Relaxed surfaces of RbDySe4 (P4/nbm)

Miller indices refer to the conventional cell with roughly a = 6.3 Å, c = 8.7 Å. A slab's termination, or an adsorbate's site, needn't be the most stable one. Unless it was free, the lattice is the bulk crystal's, which may come from another functional.

A (213) slab (12 Dy, 12 Rb and 48 Se atoms), relaxed in r2SCAN+rVV10 with the first 24 atoms held:
72
Lattice="12.2468 0 0 3.1824 13.592 0 0 0 26.9677" pbc="T T F"
Se 10.002 2.94 11.924
Rb 1.108 1.891 11.993
Dy 7.232 1.891 11.993
Se 12.319 13.213 12.012
Se 10.867 8.598 12.377
Se 4.462 2.803 12.516
Se 10.002 5.28 12.465
Se 6.778 13.077 12.603
Dy 7.232 6.192 12.987
Rb 13.355 6.192 12.987
Se 5.327 8.462 12.969
Se 4.462 5.143 13.056
Se 10.002 11.542 13.912
Se 9.136 8.224 13.999
Dy 7.232 10.493 13.981
Rb 13.355 10.493 13.981
Se 7.685 3.609 14.365
Se 6.819 0.29 14.452
Se 4.462 11.406 14.503
Se 3.596 8.087 14.59
Se 1.279 0.154 15.043
Dy 4.049 1.202 14.974
Rb 10.173 1.202 14.974
Se 2.145 3.472 14.956
Se 12.16 3.811 7.444
Se 3.354 12.258 7.396
Rb 7.412 10.479 7.742
Se 3.451 9.871 7.779
Se 0.524 1.576 8.085
Se 10.611 9.573 8.519
Dy 13.234 11.095 8.477
Se 10.74 12.618 8.512
Rb 4.312 2.404 8.915
Se 8.644 4.887 8.927
Se 7.655 1.438 8.982
Dy 10.292 2.481 9.19
Se 12.372 4.836 9.588
Rb 4.319 7.077 9.924
Dy 10.4 7.058 10.013
Se 13.214 7.647 9.974
Se 13.954 13.377 10.23
Se 6.851 4.517 10.511
Se 7.642 7.843 10.494
Se 13.383 9.888 10.905
Rb 4.354 11.248 10.879
Dy 10.402 11.146 10.983
Se 8.508 13.447 10.969
Se 7.662 10.164 11.078
Se 6.802 6.522 15.89
Se 5.956 3.239 15.998
Dy 4.061 5.54 15.984
Rb 10.11 5.438 16.089
Se 13.327 6.798 16.063
Se 6.821 8.842 16.473
Se 7.613 12.169 16.457
Se 12.756 3.308 16.738
Se 13.496 9.039 16.994
Dy 4.064 9.627 16.954
Rb 10.145 9.608 17.044
Se 14.338 11.849 17.379
Dy 0.989 0.612 17.778
Se 3.626 1.656 17.985
Se 5.819 11.798 18.041
Rb 6.969 0.689 18.052
Se 3.852 7.112 18.449
Se 3.724 4.067 18.455
Dy 13.476 5.59 18.49
Se 10.757 1.518 18.882
Rb 7.052 6.207 19.226
Se 11.012 6.814 19.189
Se 14.55 12.875 19.524
Se 11.11 4.428 19.572

A (111) slab (6 Dy, 6 Rb and 24 Se atoms), relaxed in r2SCAN+rVV10 with the first 14 atoms held:
36
Lattice="8.8288 0 0 4.4144 9.5667 0 0 0 27.6491" pbc="T T F"
Rb 4.414 6.511 11.866
Rb 8.829 6.511 11.866
Se 11.036 9.231 12.147
Se 5.421 3.237 12.651
Se 7.822 3.237 12.651
Se 2.207 2.683 13.717
Dy 4.414 0.709 13.825
Dy 8.829 0.709 13.825
Se 6.622 8.303 13.933
Se 9.835 7.749 14.998
Se 12.237 7.749 14.998
Se 6.622 1.754 15.502
Rb 4.414 4.474 15.783
Rb 8.829 4.474 15.783
Se 10.309 4.332 7.966
Se 2.063 2.041 8.136
Rb 5.973 7.804 8.261
Se 3.66 5.124 8.648
Se 6.737 4.525 9.36
Se 6.638 0.755 9.967
Dy 8.801 2.727 10.02
Dy 4.491 2.775 9.989
Se 3.413 0.197 11.029
Se 1.013 0.177 11.111
Se 2.239 3.811 11.576
Se 6.59 7.175 16.073
Se 3.401 1.242 16.538
Se 1.001 1.222 16.62
Dy 8.857 8.258 17.629
Se 6.605 0.664 17.682
Dy 4.338 8.211 17.66
Se 10.92 6.461 18.289
Se 5.169 5.861 19.001
Rb 2.856 3.182 19.388
Se 6.765 8.945 19.513
Se 7.348 6.654 19.683

A (311) slab (12 Dy, 12 Rb and 48 Se atoms), relaxed in r2SCAN+rVV10:
72
Lattice="10.5361 0 0 0.5612 16.3276 0 0 0 27.4371" pbc="T T F"
Se 7.046 5.874 7.422
Se 3.318 13.011 7.794
Rb 6.719 14.281 8.069
Se 1.936 14.908 8.301
Se 8.893 11.433 8.379
Se 2.554 1.516 8.933
Se 6.345 1.191 9.088
Se 8.708 5.399 9.054
Dy 0.929 12.372 9.201
Dy 6.12 4.066 9.29
Rb 4.492 9.87 9.604
Rb 9.714 1.917 9.701
Se 10.561 8.04 9.652
Se 3.383 3.543 9.965
Se 5.326 6.576 10.294
Se 7.908 10.596 10.413
Se 1.155 9.932 10.661
Dy 8.066 7.614 10.881
Se 9.725 13.643 10.938
Dy 3.025 15.857 10.884
Se 5.312 0.42 11.131
Se 3.066 12.823 11.106
Rb 1.02 5.401 11.611
Se 7.139 3.375 11.818
Rb 6.434 13.405 11.947
Se 10.87 15.489 11.951
Se 1.615 1.91 12.284
Se 4.366 5.984 12.441
Dy 9.864 11.146 12.724
Dy 4.324 2.986 12.753
Se 8.132 5.337 12.769
Se 6.144 8.826 12.792
Se 9.893 8.197 13.015
Se 2.054 12.316 13.244
Rb 2.777 8.911 13.65
Se 3.934 15.164 13.569
Rb 7.759 0.637 13.787
Se 7.163 10.712 13.868
Se 9.044 13.56 14.193
Se 0.643 1.351 14.422
Se 4.392 0.722 14.646
Se 2.404 4.211 14.668
Dy 6.212 6.562 14.684
Dy 1.233 14.73 14.713
Se 6.17 3.564 14.996
Se 8.921 7.638 15.153
Se 10.763 10.386 15.486
Rb 4.663 12.471 15.49
Se 3.398 6.173 15.619
Rb 9.516 4.147 15.826
Se 5.224 9.128 16.306
Se 8.032 13.053 16.331
Se 1.372 12.233 16.499
Dy 2.47 1.934 16.556
Dy 8.072 10.018 16.553
Se 9.942 15.944 16.776
Se 3.19 15.279 17.024
Se 5.21 2.972 17.143
Se 7.153 6.005 17.472
Rb 0.822 7.631 17.736
Se 10.511 1.508 17.785
Rb 6.605 16.006 17.833
Dy 4.417 5.482 18.147
Dy 10.169 13.503 18.236
Se 4.191 8.357 18.349
Se 1.828 4.149 18.383
Se 7.982 8.032 18.504
Se 9.161 10.967 19.136
Se 2.204 14.443 19.059
Rb 4.379 11.594 19.368
Se 7.779 12.864 19.644
Se 3.49 3.674 20.015

A (001) slab (4 Dy, 4 Rb and 16 Se atoms), relaxed in r2SCAN+rVV10:
24
Lattice="6.2429 0 0 0 6.2429 0 0 0 32.8747" pbc="T T F"
Rb 4.682 4.682 8.243
Se 3.825 0.719 10.491
Se 5.539 2.402 10.491
Se 2.402 3.825 10.491
Se 0.719 5.539 10.491
Dy 1.561 1.561 12.165
Dy 4.682 4.682 12.221
Se 5.541 0.722 13.892
Se 3.823 2.4 13.892
Se 0.722 3.823 13.892
Se 2.4 5.541 13.892
Rb 1.561 1.561 16.44
Rb 4.682 4.682 16.435
Se 3.843 0.702 18.983
Se 5.521 2.419 18.983
Se 2.419 3.843 18.983
Se 0.702 5.521 18.983
Dy 1.561 1.561 20.653
Dy 4.682 4.682 20.71
Se 5.524 0.704 22.384
Se 3.841 2.418 22.384
Se 0.704 3.841 22.384
Se 2.418 5.524 22.384
Rb 1.561 1.561 24.632

A (210) slab (8 Dy, 8 Rb and 32 Se atoms), relaxed in r2SCAN+rVV10:
48
Lattice="8.4874 0 0 0 13.9596 0 0 0 29.223" pbc="T T F"
Se 2.861 8.618 7.785
Se 3.656 10.799 8.285
Se 5.666 10.31 9.441
Rb 0.012 7.379 9.547
Se 5.718 5.372 9.783
Dy 4.238 7.73 10.08
Se 3.013 0.274 10.555
Se 2.462 3.682 10.831
Rb 0.079 12.097 10.993
Se 2.383 9.475 11.425
Dy 4.082 11.843 11.365
Se 2.455 5.993 11.508
Se 5.859 4.478 12.018
Se 6.038 7.997 12.242
Rb 8.448 2.066 12.338
Dy 4.053 2.06 12.536
Se 5.886 13.674 12.637
Se 6.008 10.274 13.008
Se 2.532 8.738 13.711
Se 2.473 12.102 13.725
Dy 4.212 6.227 13.85
Rb 8.482 6.25 13.835
Se 2.407 3.759 14.244
Se 2.499 0.429 14.412
Se 5.989 2.363 14.811
Se 6.08 12.993 14.979
Rb 0.006 10.501 15.388
Dy 4.275 10.524 15.373
Se 6.014 4.649 15.498
Se 5.955 8.013 15.512
Se 2.48 6.477 16.215
Se 2.601 3.077 16.586
Dy 4.434 0.732 16.688
Rb 0.04 0.726 16.885
Se 2.449 8.755 16.982
Se 2.628 12.273 17.205
Se 6.032 10.758 17.715
Se 6.105 7.276 17.798
Dy 4.406 4.909 17.858
Rb 8.409 4.654 18.23
Se 6.026 13.07 18.392
Se 5.474 2.518 18.668
Dy 4.249 9.022 19.143
Se 2.769 11.38 19.441
Rb 8.476 9.372 19.676
Se 2.822 6.441 19.782
Se 4.832 5.953 20.938
Se 5.626 8.133 21.438

A (212) slab (20 Dy, 20 Rb and 80 Se atoms), relaxed in r2SCAN+rVV10:
120
Lattice="15.0974 0 0 5.5547 18.7876 0 0 0 26.5677" pbc="T T F"
Rb 13.912 15.895 7.697
Se 6.118 1.385 7.795
Se 4.764 3.315 7.921
Rb 3.739 7.019 7.884
Se 17.413 15.368 7.918
Se 7.117 5.967 7.951
Se 15.102 12.856 7.997
Se 14.075 7.869 8.184
Se 9.302 17.261 8.232
Se 0.788 0.798 8.516
Se 8.535 7.823 8.533
Se 11.143 10.221 8.516
Dy 6.643 16.774 8.524
Se 18.845 17.211 8.487
Dy 11.441 7.419 8.563
Se 16.805 9.804 8.662
Rb 11.202 1.188 9.039
Se 10.689 4.688 9.021
Se 5.9 14.065 9.006
Rb 6.473 10.584 9.097
Dy 14.046 10.585 9.254
Dy 3.572 1.11 9.36
Se 7.78 1.943 9.367
Se 18.286 11.491 9.367
Rb 13.957 4.7 10.24
Dy 16.626 13.792 10.171
Rb 9.168 14.055 10.239
Se 2.016 3.365 10.312
Dy 6.364 4.488 10.27
Se 12.339 12.752 10.337
Se 14.47 1.173 10.418
Se 9.725 10.557 10.424
Se 16.282 16.776 10.649
Se 5.999 7.393 10.727
Se 3.522 5.157 10.827
Se 9.259 4.98 10.932
Se 4.467 14.39 10.907
Se 13.785 14.563 10.891
Se 6.904 16.682 11.246
Se 11.702 7.312 11.295
Rb 11.673 17.332 11.331
Rb 16.384 7.85 11.4
Se 5.426 1.934 11.521
Dy 8.784 7.94 11.5
Dy 19.086 17.314 11.468
Se 15.706 11.266 11.579
Se 13.13 9.167 11.767
Se 8.316 18.532 11.791
Se 11.873 0.724 12.61
Se 14.991 17.255 12.616
Rb 8.698 1.959 12.659
Se 4.699 7.861 12.689
Se 7.152 10.15 12.663
Dy 11.398 11.319 12.736
Rb 3.939 11.353 12.661
Dy 1.053 1.927 12.756
Se 15.926 4.822 13.119
Se 11.133 14.223 13.068
Se 16.863 13.981 13.233
Se 13.265 2.572 13.274
Se 6.597 4.618 13.252
Se 8.554 11.996 13.293
Se 3.937 2.368 13.407
Se 14.285 11.754 13.458
Dy 3.712 5.262 13.77
Dy 14.019 14.658 13.79
Se 5.621 18.116 13.837
Rb 11.164 5.231 13.867
Se 7.99 6.466 13.916
Se 10.427 8.722 13.91
Rb 6.381 14.625 13.865
Se 18.265 15.827 13.863
Se 17.101 7.446 14.735
Se 12.288 16.81 14.759
Se 9.711 14.711 14.947
Se 14.436 5.256 15.005
Dy 16.634 18.038 15.026
Dy 6.331 8.663 15.058
Rb 9.034 18.127 15.127
Rb 13.744 8.646 15.196
Se 13.715 18.665 15.232
Se 3.416 9.295 15.28
Se 10.603 2.21 15.594
Se 11.632 11.414 15.635
Se 5.853 11.587 15.619
Se 1.243 2.033 15.699
Se 19.418 18.585 15.799
Se 9.135 9.201 15.878
Se 5.392 6.017 16.108
Se 15.692 15.421 16.102
Se 2.75 3.824 16.214
Se 13.078 13.225 16.189
Rb 5.906 2.49 16.286
Dy 13.498 2.702 16.256
Rb 16.25 11.922 16.287
Dy 8.791 12.185 16.355
Se 12.082 5.246 17.159
Dy 16.291 6.08 17.166
Se 7.131 14.486 17.159
Dy 11.371 15.392 17.272
Rb 18.945 15.393 17.429
Se 9.174 2.502 17.505
Rb 8.661 6.002 17.487
Se 4.419 11.913 17.52
Se 8.612 16.174 17.864
Se 3.977 6.392 18.01
Se 6.573 8.766 18.039
Dy 3.677 9.204 18.002
Se 14.274 15.756 18.01
Se 16.882 18.154 17.993
Dy 13.976 18.558 17.963
Se 16.115 8.717 18.294
Se 11.342 18.108 18.342
Se 10.315 13.121 18.529
Rb 1.026 0.171 18.642
Se 12.745 1.223 18.575
Se 15.099 3.875 18.605
Se 8.004 10.61 18.609
Se 13.744 5.805 18.731
Rb 11.505 10.082 18.829

A (310) slab (12 Dy, 12 Rb and 48 Se atoms), relaxed in r2SCAN+rVV10 with the first 24 atoms held:
72
Lattice="8.4874 0 0 0 19.7418 0 0 0 26.6711" pbc="T T F"
Se 5.945 8.971 11.898
Se 2.543 18.842 11.898
Se 2.543 2.511 12.262
Rb 0 4.935 12.348
Dy 4.244 4.935 12.348
Se 5.945 12.382 12.262
Rb 0 14.806 12.348
Dy 4.244 14.806 12.348
Se 2.543 7.36 12.435
Se 5.945 17.231 12.435
Se 5.945 0.9 12.799
Se 2.543 10.771 12.799
Se 5.945 3.048 13.873
Se 2.543 12.919 13.873
Se 5.945 6.46 14.236
Se 2.543 16.33 14.236
Rb 0 8.884 14.323
Dy 4.244 8.884 14.323
Rb 0 18.755 14.323
Dy 4.244 18.755 14.323
Se 2.543 1.437 14.41
Se 5.945 11.308 14.41
Se 2.543 4.849 14.773
Se 5.945 14.719 14.773
Se 3.471 8.634 6.932
Se 5.016 18.505 6.932
Se 5.411 9.343 8.139
Se 3.076 19.214 8.139
Se 5.966 4.499 8.191
Rb 0.058 6.81 8.209
Se 2.521 14.37 8.191
Rb 8.43 16.681 8.209
Se 2.658 2.67 8.777
Dy 4.313 6.728 8.754
Se 5.829 12.541 8.777
Dy 4.174 16.599 8.754
Se 2.463 4.838 9.848
Se 6.025 14.709 9.848
Rb 8.485 1.087 10.206
Se 2.491 8.397 10.242
Rb 0.002 10.958 10.206
Se 5.997 18.268 10.242
Se 5.956 3.417 10.339
Se 2.532 13.287 10.339
Dy 4.203 1 10.418
Dy 4.284 10.871 10.418
Se 6.067 6.807 10.915
Se 2.42 16.678 10.915
Se 2.42 7.012 15.756
Se 6.067 16.883 15.756
Se 5.956 0.532 16.332
Dy 4.203 2.949 16.253
Se 2.532 10.403 16.332
Dy 4.284 12.82 16.253
Se 5.997 5.423 16.429
Se 2.491 15.294 16.429
Rb 8.485 2.862 16.465
Rb 0.002 12.733 16.465
Se 6.025 8.982 16.823
Se 2.463 18.852 16.823
Se 2.658 1.279 17.894
Dy 4.174 7.091 17.917
Se 5.829 11.15 17.894
Dy 4.313 16.962 17.917
Se 3.076 4.476 18.532
Rb 8.43 7.009 18.462
Se 2.521 9.32 18.48
Se 5.411 14.347 18.532
Rb 0.058 16.88 18.462
Se 5.966 19.191 18.48
Se 5.016 5.185 19.739
Se 3.471 15.056 19.739

A (110) slab (6 Dy, 6 Rb and 24 Se atoms), relaxed in r2SCAN+rVV10:
36
Lattice="8.4874 0 0 0 8.8288 0 0 0 29.1432" pbc="T T F"
Se 4.903 2.207 8.12
Se 3.585 6.622 8.12
Se 2.698 2.207 8.96
Se 5.79 6.622 8.96
Rb 0 0 10.085
Rb 0 4.414 10.085
Dy 4.243 0 10.187
Dy 4.244 4.414 10.187
Se 5.923 2.207 11.041
Se 2.565 6.622 11.041
Se 2.53 1.005 12.386
Se 2.53 3.411 12.384
Se 5.957 5.419 12.386
Se 5.957 7.825 12.384
Se 5.987 2.208 13.506
Se 2.5 6.622 13.506
Rb 0 0 14.572
Dy 4.244 0 14.572
Rb 0 4.414 14.572
Dy 4.243 4.414 14.572
Se 2.5 2.206 15.638
Se 5.987 6.621 15.638
Se 5.957 1.004 16.759
Se 5.957 3.409 16.757
Se 2.53 5.418 16.759
Se 2.53 7.824 16.757
Se 2.565 2.207 18.102
Se 5.923 6.622 18.102
Dy 4.243 0 18.956
Dy 4.244 4.414 18.956
Rb 0 0 19.059
Rb 0 4.415 19.059
Se 5.79 2.207 20.183
Se 2.698 6.621 20.183
Se 3.585 2.207 21.024
Se 4.903 6.621 21.024
